Relaxed surfaces of PdTi11O24 (Pmmm)

Miller indices refer to the conventional cell with roughly a = 6.5 Å, b = 8.9 Å, c = 6.5 Å. A slab's termination, or an adsorbate's site, needn't be the most stable one. Unless it was free, the lattice is the bulk crystal's, which may come from another functional.

A (001) slab (48 O, 2 Pd and 22 Ti atoms), relaxed in r2SCAN+U with the first 36 atoms held:
72
Lattice="6.5088 0 0 0 8.9264 0 0 0 26.9628" pbc="T T F"
O 3.254 0 9.356
O 3.254 2.978 9.356
O 3.254 5.949 9.356
Pd 0 0 10.62
O 1.284 1.526 10.62
Ti 3.254 1.479 10.62
O 5.225 1.526 10.62
Ti 0 2.983 10.62
O 1.27 4.463 10.62
Ti 3.254 4.463 10.62
O 5.239 4.463 10.62
Ti 0 5.943 10.62
O 1.284 7.4 10.62
Ti 3.254 7.447 10.62
O 5.225 7.4 10.62
O 3.254 0 11.884
O 3.254 2.978 11.885
O 3.254 5.949 11.885
O 0 0 12.61
O 0 2.979 12.602
O 0 5.947 12.602
Ti 3.254 0 13.865
Ti 0 1.509 13.865
O 1.988 1.49 13.865
O 4.521 1.49 13.865
Ti 3.254 2.975 13.865
Ti 0 4.463 13.865
O 1.983 4.463 13.865
O 4.526 4.463 13.865
Ti 3.254 5.952 13.865
Ti 0 7.418 13.865
O 1.988 7.436 13.865
O 4.521 7.436 13.865
O 0 0 15.12
O 0 2.979 15.129
O 0 5.947 15.129
O 6.507 2.973 6.169
O 0.002 5.946 6.17
O 0.001 8.923 6.214
O 2.049 1.486 7.227
O 4.458 1.491 7.227
Ti 0 4.455 7.241
O 2.046 4.458 7.226
O 4.461 4.463 7.225
O 2.048 7.433 7.229
O 4.458 7.434 7.224
Ti 0 1.502 7.257
Ti 0.002 7.409 7.257
Ti 3.255 -0.001 7.514
Ti 3.253 2.976 7.518
Ti 3.256 5.95 7.518
O 6.507 0 8.664
O 6.508 2.985 8.692
O 6.507 5.943 8.692
O 3.253 2.994 15.771
O 3.258 5.936 15.769
O 3.257 8.925 15.783
Ti 0.018 2.992 16.959
Ti 6.495 5.931 16.959
Pd 0 8.924 17.075
Ti 3.262 1.465 17.214
O 1.238 1.554 17.236
O 5.281 1.564 17.248
Ti 3.257 4.456 17.211
O 1.229 7.357 17.242
Ti 3.249 7.446 17.212
O 5.272 7.369 17.245
O 1.217 4.471 17.257
O 5.292 4.451 17.258
O 3.257 2.961 18.286
O 3.25 5.959 18.286
O 3.251 8.922 18.293

A (001) slab (48 O, 2 Pd and 22 Ti atoms), relaxed in r2SCAN+U with the first 21 atoms held:
72
Lattice="6.5088 0 0 0 8.9264 0 0 0 26.9628" pbc="T T F"
O 3.257 2.961 6.177
O 3.25 5.959 6.177
O 3.251 8.922 6.169
Ti 3.262 1.465 7.249
O 1.238 1.554 7.226
O 5.281 1.564 7.215
O 1.217 4.471 7.205
O 5.292 4.451 7.204
O 1.229 7.357 7.22
O 5.272 7.369 7.218
Ti 3.257 4.456 7.252
Ti 3.249 7.446 7.251
Pd 0 8.924 7.387
Ti 0.018 2.992 7.504
Ti 6.495 5.931 7.504
O 3.253 2.994 8.691
O 3.258 5.936 8.693
O 3.257 8.925 8.679
O 0 0 9.343
O 0 2.979 9.334
O 0 5.947 9.334
Ti 3.255 0 10.51
Ti 3.258 2.977 10.508
Ti 3.251 5.95 10.51
Ti 0.004 1.517 10.725
O 1.98 1.488 10.659
O 4.53 1.491 10.657
O 1.973 4.462 10.671
O 4.536 4.465 10.671
O 1.979 7.436 10.658
O 4.53 7.439 10.661
Ti 6.506 7.41 10.726
Ti 0 4.463 10.77
O 0 0 11.889
O 0 2.968 11.898
O 0.001 5.959 11.898
O 3.256 0 12.656
O 3.257 2.975 12.664
O 3.255 5.951 12.664
Ti 3.254 1.481 13.802
Ti 3.258 4.463 13.799
Ti 3.259 7.446 13.802
O 1.299 1.524 13.942
O 5.215 1.528 13.943
O 1.28 4.467 13.939
O 5.23 4.46 13.94
O 1.296 7.4 13.942
O 5.211 7.403 13.943
Pd 0.001 0 13.981
Ti 0.002 2.982 14.153
Ti 0.004 5.945 14.154
O 3.255 0 15.195
O 3.255 2.98 15.205
O 3.254 5.947 15.205
O 0.002 0 15.944
O 0.004 2.995 15.958
O 0 5.932 15.958
Ti 3.255 0 16.995
Ti 3.256 2.976 17.005
Ti 3.255 5.95 17.005
O 2.039 1.489 17.334
O 4.475 1.493 17.329
O 2.033 4.461 17.346
O 4.479 4.466 17.346
O 2.038 7.434 17.331
O 4.473 7.438 17.333
Ti 0.002 1.486 17.39
Ti 0 7.44 17.391
Ti 0.002 4.463 17.478
O 0.002 0 18.439
O 0.001 2.959 18.488
O 0.003 5.968 18.488

A (001) slab with H2O added as an adsorbate (2 H, 49 O, 2 Pd and 22 Ti atoms), relaxed in r2SCAN+U with the first 21 atoms held:
75
Lattice="6.5088 0 0 0 8.9264 0 0 0 26.9628" pbc="T T F"
O 6.507 2.973 6.169
O 0.002 5.946 6.17
O 0.001 8.923 6.214
O 2.049 1.486 7.227
O 4.458 1.491 7.227
Ti 0 4.455 7.241
O 2.046 4.458 7.226
O 4.461 4.463 7.225
O 2.048 7.433 7.23
O 4.458 7.434 7.225
Ti 0 1.502 7.257
Ti 0.002 7.409 7.257
Ti 3.255 -0.001 7.514
Ti 3.253 2.976 7.518
Ti 3.256 5.95 7.518
O 6.507 0 8.664
O 6.508 2.985 8.692
O 6.507 5.943 8.692
O 3.254 0 9.356
O 3.254 2.978 9.356
O 3.254 5.949 9.356
Ti 6.504 2.975 10.505
Ti 0.002 5.952 10.505
Pd 0.001 0.001 10.609
O 1.299 1.518 10.645
O 1.296 7.406 10.647
O 5.213 1.523 10.657
O 1.279 4.467 10.674
O 5.231 4.46 10.688
O 5.211 7.408 10.659
Ti 3.249 1.476 10.76
Ti 3.249 4.463 10.768
Ti 3.257 7.451 10.759
O 3.248 0 11.928
O 3.245 2.971 11.92
O 3.243 5.956 11.919
O 0.026 0.003 12.686
O 0.03 2.942 12.658
O 0.028 5.984 12.656
Ti 0.01 4.463 13.716
Ti 0.03 1.476 13.872
O 4.541 1.498 13.923
O 1.987 4.466 13.949
O 4.546 4.466 13.892
O 4.541 7.435 13.913
Ti 0.022 7.452 13.864
O 1.994 1.482 13.989
O 1.995 7.441 13.988
Ti 3.277 2.976 14.097
Ti 3.271 5.95 14.095
Ti 3.298 8.925 14.119
O 6.494 3.011 15.171
O 6.485 5.926 15.168
O 6.466 8.923 15.24
O 3.333 2.989 15.941
O 3.342 5.945 15.944
O 3.388 8.919 15.962
Ti 0.03 5.924 16.948
Ti 0.05 2.993 16.953
Pd 0.107 0.003 17.208
O 1.337 1.58 17.184
O 1.325 7.338 17.213
O 1.276 4.475 17.303
O 5.33 4.458 17.349
Ti 3.336 1.498 17.391
O 5.345 1.56 17.39
Ti 3.307 4.464 17.41
Ti 3.327 7.431 17.388
O 5.352 7.375 17.449
O 3.128 0.003 18.491
O 3.295 2.968 18.469
O 3.292 5.962 18.473
H 1.541 0.014 19.167
O 0.538 0.064 19.235
H 0.236 8.163 19.635

A (001) slab with H2O added as an adsorbate (2 H, 49 O, 2 Pd and 22 Ti atoms), relaxed in r2SCAN+U with the first 21 atoms held:
75
Lattice="6.5088 0 0 0 8.9264 0 0 0 26.9628" pbc="T T F"
O 3.257 2.961 6.177
O 3.25 5.959 6.177
O 3.251 8.922 6.169
Ti 3.262 1.465 7.249
O 1.238 1.554 7.226
O 5.281 1.564 7.215
O 1.217 4.471 7.205
O 5.292 4.451 7.204
O 1.229 7.357 7.22
O 5.272 7.369 7.218
Ti 3.257 4.456 7.252
Ti 3.249 7.446 7.251
Pd 0 8.924 7.387
Ti 0.018 2.992 7.504
Ti 6.495 5.931 7.504
O 3.253 2.994 8.691
O 3.258 5.936 8.693
O 3.257 8.925 8.679
O 0 0 9.343
O 0 2.979 9.334
O 0 5.947 9.334
Ti 3.252 0.003 10.513
Ti 3.256 2.977 10.51
Ti 3.251 5.948 10.512
Ti 0.003 1.518 10.722
O 1.979 1.491 10.651
O 4.532 1.493 10.657
O 1.972 4.46 10.665
O 4.538 4.464 10.67
O 1.978 7.436 10.656
O 4.53 7.44 10.667
Ti 6.505 7.409 10.721
Ti 6.507 4.462 10.766
O 0.008 0.001 11.888
O 0.006 2.968 11.899
O 0.005 5.957 11.897
O 3.235 0.02 12.65
O 3.245 2.974 12.671
O 3.238 5.937 12.657
Ti 3.257 1.5 13.834
Ti 3.241 4.444 13.827
Ti 3.243 7.447 13.753
O 5.208 1.527 13.925
O 5.226 4.463 13.919
O 1.285 7.396 13.942
O 5.205 7.404 13.899
O 1.285 1.526 13.961
O 1.268 4.468 13.952
Pd 6.5 8.926 13.965
Ti 6.507 2.984 14.139
Ti 6.485 5.947 14.13
O 3.26 2.987 15.229
O 3.274 5.962 15.182
O 3.27 8.91 15.178
O 6.449 5.941 15.948
O 6.468 8.921 15.93
O 6.454 3 15.951
Ti 3.234 5.958 16.971
Ti 3.235 8.923 16.969
Ti 3.235 2.971 17.1
O 1.996 1.452 17.226
O 1.987 4.514 17.237
O 4.461 1.489 17.325
Ti 6.489 1.472 17.346
O 2.016 7.433 17.301
O 4.458 7.44 17.348
O 4.453 4.47 17.394
Ti 6.492 4.476 17.438
Ti 6.476 7.44 17.37
O 6.502 0.008 18.424
O 0.102 2.964 18.487
O 0.002 5.96 18.479
H 1.814 2.913 19.294
O 2.798 2.885 19.283
H 3.109 3.629 19.81

A (001) slab with H2O added as an adsorbate (2 H, 49 O, 2 Pd and 22 Ti atoms), relaxed in r2SCAN+U with the first 21 atoms held:
75
Lattice="6.5088 0 0 0 8.9264 0 0 0 26.9628" pbc="T T F"
O 6.507 2.973 6.169
O 0.002 5.946 6.17
O 0.001 8.923 6.214
O 2.049 1.486 7.227
O 4.458 1.491 7.227
Ti 0 4.455 7.241
O 2.046 4.458 7.226
O 4.461 4.463 7.225
O 2.048 7.433 7.23
O 4.458 7.434 7.225
Ti 0 1.502 7.257
Ti 0.002 7.409 7.257
Ti 3.255 -0.001 7.514
Ti 3.253 2.976 7.518
Ti 3.256 5.95 7.518
O 6.507 0 8.664
O 6.508 2.985 8.692
O 6.507 5.943 8.692
O 3.254 0 9.356
O 3.254 2.978 9.356
O 3.254 5.949 9.356
Ti 6.507 2.978 10.504
Ti 0.003 5.949 10.505
Pd 6.508 0.005 10.614
O 1.297 1.523 10.659
O 5.213 1.526 10.652
O 1.277 4.466 10.681
O 5.23 4.458 10.675
O 1.293 7.405 10.664
O 5.212 7.41 10.657
Ti 3.251 1.479 10.759
Ti 3.257 4.462 10.771
Ti 3.259 7.45 10.758
O 3.26 0.002 11.925
O 3.26 2.971 11.918
O 3.259 5.955 11.915
O 6.491 0.018 12.701
O 6.49 2.949 12.675
O 6.489 5.96 12.656
Ti 6.492 4.446 13.784
Ti 6.488 7.424 13.803
O 1.97 1.486 13.939
Ti 6.49 1.523 13.89
O 1.965 4.462 13.901
O 4.527 4.468 13.947
O 1.971 7.437 13.915
O 4.519 1.491 13.978
O 4.521 7.435 13.958
Ti 3.234 2.976 14.109
Ti 3.232 5.951 14.1
Ti 3.232 8.923 14.104
O 0.012 3.007 15.215
O 0.031 5.942 15.166
O 0.019 8.906 15.229
O 3.184 2.999 15.935
O 3.188 5.944 15.936
O 3.198 8.907 15.95
Ti 6.495 5.929 16.946
Ti 6.471 2.98 17.075
Pd 6.483 8.908 17.144
O 5.213 1.515 17.17
O 5.233 4.505 17.219
O 1.226 1.536 17.311
O 5.239 7.362 17.295
Ti 3.222 1.464 17.378
O 1.196 4.469 17.387
Ti 3.224 4.476 17.388
O 1.217 7.369 17.386
Ti 3.227 7.448 17.407
O 3.263 0.01 18.471
O 3.356 2.968 18.472
O 3.251 5.95 18.471
H 5.062 2.928 19.282
O 6.044 2.877 19.271
H 6.37 3.609 19.804

A (001) slab with H2O added as an adsorbate (2 H, 49 O, 2 Pd and 22 Ti atoms), relaxed in r2SCAN+U with the first 21 atoms held:
75
Lattice="6.5088 0 0 0 8.9264 0 0 0 26.9628" pbc="T T F"
O 6.507 2.973 6.169
O 0.002 5.946 6.17
O 0.001 8.923 6.214
O 2.049 1.486 7.227
O 4.458 1.491 7.227
Ti 0 4.455 7.241
O 2.046 4.458 7.226
O 4.461 4.463 7.225
O 2.048 7.433 7.23
O 4.458 7.434 7.225
Ti 0 1.502 7.257
Ti 0.002 7.409 7.257
Ti 3.255 -0.001 7.514
Ti 3.253 2.976 7.518
Ti 3.256 5.95 7.518
O 6.507 0 8.664
O 6.508 2.985 8.692
O 6.507 5.943 8.692
O 3.254 0 9.356
O 3.254 2.978 9.356
O 3.254 5.949 9.356
Ti 6.504 2.975 10.511
Ti 0.002 5.953 10.51
Pd 0.001 0.001 10.607
O 1.301 1.518 10.644
O 1.298 7.406 10.645
O 5.21 1.523 10.653
O 1.282 4.467 10.667
O 5.226 4.46 10.677
O 5.208 7.409 10.654
Ti 3.249 1.473 10.756
Ti 3.25 4.464 10.752
Ti 3.258 7.456 10.755
O 3.25 0.001 11.924
O 3.246 2.973 11.923
O 3.246 5.954 11.923
O 0.018 0.003 12.66
O 0.02 2.953 12.652
O 0.019 5.972 12.651
Ti 0.004 4.461 13.712
Ti 0.014 1.452 13.886
O 4.532 1.5 13.924
O 1.988 4.464 13.941
O 4.534 4.465 13.903
O 4.531 7.431 13.917
Ti 0.018 7.472 13.875
O 1.998 1.486 13.972
Ti 3.267 5.952 14.046
O 1.996 7.436 13.971
Ti 3.287 0.001 14.124
Ti 3.262 2.978 14.05
O 6.497 2.999 15.176
O 6.487 5.935 15.176
O 6.485 8.923 15.182
O 3.307 2.983 15.942
O 3.313 5.952 15.942
O 3.362 8.921 15.965
Ti 0.032 2.981 16.964
Ti 0.022 5.936 16.959
O 1.32 1.575 17.216
O 1.311 7.346 17.237
Pd 0.073 0.002 17.253
Ti 3.312 1.569 17.321
O 1.263 4.474 17.301
O 5.309 4.459 17.337
Ti 3.302 7.356 17.319
O 5.3 1.557 17.363
Ti 3.29 4.462 17.406
O 5.309 7.378 17.429
O 3.122 -0.001 18.545
O 3.277 2.968 18.462
O 3.276 5.96 18.465
H 2.275 8.919 19.044
O 0.341 0.077 19.174
H 6.242 8.349 19.544

A (001) slab with NH3 added as an adsorbate (3 H, 1 N, 48 O, 2 Pd and 22 Ti atoms), relaxed in r2SCAN+U with the first 21 atoms held:
76
Lattice="6.5088 0 0 0 8.9264 0 0 0 26.9628" pbc="T T F"
O 3.257 2.961 6.177
O 3.25 5.959 6.177
O 3.251 8.922 6.169
Ti 3.262 1.465 7.249
O 1.238 1.554 7.226
O 5.281 1.564 7.215
O 1.217 4.471 7.205
O 5.292 4.451 7.204
O 1.229 7.357 7.22
O 5.272 7.369 7.218
Ti 3.257 4.456 7.252
Ti 3.249 7.446 7.251
Pd 0 8.924 7.387
Ti 0.018 2.992 7.504
Ti 6.495 5.931 7.504
O 3.253 2.994 8.691
O 3.258 5.936 8.693
O 3.257 8.925 8.679
O 0 0 9.343
O 0 2.979 9.334
O 0 5.947 9.334
Ti 3.26 0.001 10.512
Ti 3.252 2.974 10.511
Ti 3.248 5.954 10.513
Ti 0.004 1.517 10.721
O 1.979 1.486 10.653
O 4.532 1.489 10.653
O 1.972 4.462 10.672
O 4.537 4.465 10.674
O 1.978 7.438 10.652
O 4.532 7.441 10.657
Ti 6.507 7.411 10.721
Ti 6.503 4.464 10.765
O 0.001 0 11.89
O 0.002 2.967 11.897
O 0.002 5.96 11.9
O 3.251 0 12.661
O 3.252 2.957 12.653
O 3.251 5.971 12.654
Ti 3.25 4.464 13.738
Ti 3.246 1.456 13.838
Ti 3.255 7.472 13.839
O 1.292 1.526 13.943
O 5.216 1.53 13.936
O 1.277 4.467 13.923
O 5.231 4.459 13.914
O 1.29 7.398 13.943
O 5.213 7.403 13.937
Pd 6.506 0.001 13.972
Ti 6.501 2.984 14.129
Ti 6.508 5.942 14.124
O 3.257 0.001 15.217
O 3.263 2.995 15.179
O 3.261 5.932 15.179
O 6.496 0.004 15.933
O 6.501 3.003 15.948
O 6.497 5.924 15.945
Ti 3.253 2.986 16.964
Ti 3.25 5.945 16.964
Ti 3.264 0.003 17.115
O 2.026 1.53 17.283
O 4.484 1.516 17.321
O 2.031 4.462 17.333
O 4.479 4.468 17.349
Ti 0 7.432 17.347
O 2.024 7.399 17.277
O 4.483 7.417 17.319
Ti 0.003 1.497 17.353
Ti 6.502 4.465 17.457
O 0.037 0 18.429
O 0.005 2.957 18.481
O 0.008 5.974 18.479
N 3.051 8.923 19.359
H 2.048 8.923 19.535
H 3.464 0.813 19.795
H 3.462 8.103 19.789

A (001) slab with NH3 added as an adsorbate (3 H, 1 N, 48 O, 2 Pd and 22 Ti atoms), relaxed in r2SCAN+U with the first 21 atoms held:
76
Lattice="6.5088 0 0 0 8.9264 0 0 0 26.9628" pbc="T T F"
O 3.257 2.961 6.177
O 3.25 5.959 6.177
O 3.251 8.922 6.169
Ti 3.262 1.465 7.249
O 1.238 1.554 7.226
O 5.281 1.564 7.215
O 1.217 4.471 7.205
O 5.292 4.451 7.204
O 1.229 7.357 7.22
O 5.272 7.369 7.218
Ti 3.257 4.456 7.252
Ti 3.249 7.446 7.251
Pd 0 8.924 7.387
Ti 0.018 2.992 7.504
Ti 6.495 5.931 7.504
O 3.253 2.994 8.691
O 3.258 5.936 8.693
O 3.257 8.925 8.679
O 0 0 9.343
O 0 2.979 9.334
O 0 5.947 9.334
Ti 3.254 0.005 10.514
Ti 3.257 2.979 10.509
Ti 3.252 5.949 10.513
Ti 0.003 1.518 10.722
O 1.978 1.491 10.653
O 4.532 1.494 10.653
O 1.971 4.46 10.665
O 4.538 4.463 10.667
O 1.978 7.436 10.659
O 4.53 7.439 10.664
Ti 6.505 7.408 10.721
Ti 0 4.462 10.766
O 0.002 0.002 11.888
O 0.001 2.967 11.902
O 0.002 5.956 11.898
O 3.25 0.022 12.645
O 3.252 2.976 12.668
O 3.251 5.933 12.654
Ti 3.255 7.448 13.739
Ti 3.248 1.507 13.838
Ti 3.249 4.44 13.833
O 1.292 1.524 13.946
O 5.215 1.526 13.939
O 1.274 4.468 13.941
O 5.231 4.46 13.934
O 1.292 7.397 13.924
O 5.211 7.402 13.914
Pd 6.507 8.925 13.966
Ti 6.502 2.984 14.134
Ti 6.506 5.95 14.129
O 3.256 2.982 15.225
O 3.258 5.964 15.18
O 3.258 8.91 15.17
O 6.497 5.945 15.947
O 6.5 8.92 15.932
O 6.499 2.995 15.95
Ti 3.256 5.957 16.964
Ti 3.256 8.918 16.956
Ti 3.258 2.975 17.12
O 2.023 1.453 17.288
O 4.48 1.471 17.315
O 2.017 4.496 17.3
O 4.485 4.487 17.329
O 2.032 7.434 17.318
O 4.472 7.437 17.334
Ti 0.003 1.476 17.353
Ti 0.001 4.471 17.435
Ti -0.001 7.439 17.375
O 6.506 0.006 18.434
O 0.028 2.965 18.483
O 0.004 5.958 18.482
N 3.081 2.972 19.373
H 2.081 2.939 19.568
H 3.529 2.169 19.797
H 3.473 3.803 19.798

A (001) slab with NH3 added as an adsorbate (3 H, 1 N, 48 O, 2 Pd and 22 Ti atoms), relaxed in r2SCAN+U with the first 21 atoms held:
76
Lattice="6.5088 0 0 0 8.9264 0 0 0 26.9628" pbc="T T F"
O 6.507 2.973 6.169
O 0.002 5.946 6.17
O 0.001 8.923 6.214
O 2.049 1.486 7.227
O 4.458 1.491 7.227
Ti 0 4.455 7.241
O 2.046 4.458 7.226
O 4.461 4.463 7.225
O 2.048 7.433 7.23
O 4.458 7.434 7.225
Ti 0 1.502 7.257
Ti 0.002 7.409 7.257
Ti 3.255 -0.001 7.514
Ti 3.253 2.976 7.518
Ti 3.256 5.95 7.518
O 6.507 0 8.664
O 6.508 2.985 8.692
O 6.507 5.943 8.692
O 3.254 0 9.356
O 3.254 2.978 9.356
O 3.254 5.949 9.356
Ti 0.001 2.974 10.511
Ti 0.006 5.952 10.511
Pd 0.006 0 10.604
O 1.306 1.517 10.643
O 1.303 7.405 10.642
O 5.214 1.522 10.654
O 1.287 4.466 10.665
O 5.228 4.459 10.677
O 5.211 7.408 10.654
Ti 3.254 1.47 10.755
Ti 3.256 4.462 10.751
Ti 3.261 7.453 10.757
O 3.256 -0.001 11.928
O 3.254 2.973 11.926
O 3.253 5.952 11.928
O 0.033 2.959 12.647
O 0.03 5.969 12.647
O 0.034 8.924 12.647
Ti 0.019 4.459 13.702
Ti 0.03 1.438 13.884
O 4.546 1.494 13.924
O 4.55 4.464 13.909
O 4.545 7.434 13.925
Ti 0.039 7.48 13.878
O 2.015 1.488 13.972
Ti 3.275 2.978 14.046
O 2.005 4.462 13.951
Ti 3.285 5.952 14.049
O 2.014 7.433 13.974
Ti 3.303 0.002 14.127
O 0.004 0.001 15.155
O 0.002 2.988 15.174
O 0.002 5.936 15.178
O 3.33 2.974 15.949
O 3.354 0.002 15.978
O 3.329 5.953 15.952
Ti 0.051 2.988 16.955
Ti 0.046 5.938 16.956
Pd 0.08 0 17.297
O 1.327 1.581 17.278
Ti 3.321 1.571 17.323
O 1.282 4.465 17.297
O 5.33 4.459 17.343
O 1.324 7.34 17.283
Ti 3.32 7.355 17.33
O 5.319 1.563 17.417
Ti 3.313 4.461 17.409
O 5.317 7.369 17.418
O 3.299 2.972 18.474
O 3.297 5.954 18.476
O 3.18 0 18.564
H 2.337 0.004 19.072
N 0.311 8.925 19.264
H 6.255 0.8 19.557
H 6.261 8.118 19.552

A (001) slab with NH3 added as an adsorbate (3 H, 1 N, 48 O, 2 Pd and 22 Ti atoms), relaxed in r2SCAN+U with the first 21 atoms held:
76
Lattice="6.5088 0 0 0 8.9264 0 0 0 26.9628" pbc="T T F"
O 6.507 2.973 6.169
O 0.002 5.946 6.17
O 0.001 8.923 6.214
O 2.049 1.486 7.227
O 4.458 1.491 7.227
Ti 0 4.455 7.241
O 2.046 4.458 7.226
O 4.461 4.463 7.225
O 2.048 7.433 7.23
O 4.458 7.434 7.225
Ti 0 1.502 7.257
Ti 0.002 7.409 7.257
Ti 3.255 -0.001 7.514
Ti 3.253 2.976 7.518
Ti 3.256 5.95 7.518
O 6.507 0 8.664
O 6.508 2.985 8.692
O 6.507 5.943 8.692
O 3.254 0 9.356
O 3.254 2.978 9.356
O 3.254 5.949 9.356
Ti 6.506 2.975 10.505
Ti 0.004 5.952 10.505
Pd 0.001 0 10.606
O 1.299 1.518 10.647
O 1.297 7.405 10.648
O 5.213 1.522 10.654
O 1.279 4.467 10.677
O 5.23 4.46 10.684
O 5.21 7.408 10.654
Ti 3.25 1.476 10.759
Ti 3.254 4.463 10.768
Ti 3.259 7.451 10.759
O 3.251 0 11.93
O 3.25 2.97 11.921
O 3.249 5.956 11.922
O 0.012 0 12.675
O 0.014 2.944 12.655
O 0.012 5.984 12.655
Ti 0.005 4.463 13.703
Ti 0.01 1.461 13.872
O 4.533 1.493 13.941
O 1.981 4.463 13.94
O 4.539 4.465 13.914
O 4.532 7.438 13.939
Ti 0.01 7.465 13.871
O 1.989 1.485 13.971
O 1.988 7.439 13.974
Ti 3.271 0 14.118
Ti 3.263 2.977 14.101
Ti 3.263 5.949 14.1
O 6.493 0.001 15.222
O 6.504 3.001 15.17
O 6.498 5.927 15.171
O 3.291 2.985 15.949
O 3.315 0.001 15.972
O 3.295 5.944 15.95
Ti 0.029 3.003 16.944
Ti 0.014 5.925 16.944
Pd 0.046 0 17.235
O 1.285 1.577 17.3
O 1.251 4.47 17.32
O 5.307 4.456 17.343
O 1.281 7.343 17.297
Ti 3.291 1.486 17.401
O 5.308 1.574 17.397
Ti 3.282 4.459 17.414
Ti 3.286 7.432 17.401
O 5.304 7.359 17.4
O 3.211 -0.001 18.507
O 3.276 2.969 18.484
O 3.273 5.955 18.485
N 0.225 0.001 19.249
H 1.235 0.002 19.419
H 6.284 0.833 19.617
H 6.286 8.095 19.619

A (001) slab (48 O, 2 Pd and 22 Ti atoms), relaxed in r2SCAN+U with the first 21 atoms held:
72
Lattice="6.5088 0 0 0 8.9264 0 0 0 26.9628" pbc="T T F"
O 6.507 2.973 6.169
O 0.002 5.946 6.17
O 0.001 8.923 6.214
O 2.049 1.486 7.227
O 4.458 1.491 7.227
Ti 0 4.455 7.241
O 2.046 4.458 7.226
O 4.461 4.463 7.225
O 2.048 7.433 7.23
O 4.458 7.434 7.225
Ti 0 1.502 7.257
Ti 0.002 7.409 7.257
Ti 3.255 -0.001 7.514
Ti 3.253 2.976 7.518
Ti 3.256 5.95 7.518
O 6.507 0 8.664
O 6.508 2.985 8.692
O 6.507 5.943 8.692
O 3.254 0 9.356
O 3.254 2.978 9.356
O 3.254 5.949 9.356
Ti 6.504 2.977 10.502
Ti 0.003 5.951 10.502
Pd 0 0.001 10.611
O 1.296 1.52 10.656
O 5.215 1.524 10.659
O 1.276 4.468 10.68
O 5.232 4.46 10.683
O 1.294 7.404 10.656
O 5.212 7.407 10.659
Ti 3.249 1.477 10.763
Ti 3.253 4.464 10.775
Ti 3.258 7.45 10.763
O 3.253 0 11.926
O 3.253 2.97 11.917
O 3.252 5.957 11.917
O 0.008 0 12.702
O 0.006 2.949 12.664
O 0.007 5.978 12.664
Ti 0.009 1.502 13.85
Ti 0.004 4.463 13.755
Ti 0.004 7.424 13.85
O 1.974 4.462 13.932
O 4.543 4.465 13.92
O 4.536 7.439 13.949
O 1.981 1.487 13.961
O 4.537 1.491 13.951
O 1.98 7.437 13.964
Ti 3.263 0 14.13
Ti 3.262 2.976 14.121
Ti 3.257 5.951 14.121
O 0.003 3.001 15.185
O 6.508 5.926 15.185
O 6.505 0 15.252
O 3.267 2.991 15.943
O 3.27 5.936 15.943
O 3.272 0 15.963
Ti 0.018 2.996 16.976
Ti 6.508 5.93 16.976
Pd 0.011 0 17.175
O 1.255 1.556 17.327
O 5.281 1.559 17.343
O 1.235 4.47 17.329
O 5.292 4.456 17.337
O 1.25 7.363 17.326
O 5.275 7.374 17.343
Ti 3.268 1.475 17.426
Ti 3.265 4.461 17.426
Ti 3.261 7.447 17.426
O 3.266 2.969 18.479
O 3.26 5.956 18.479
O 3.254 8.925 18.49
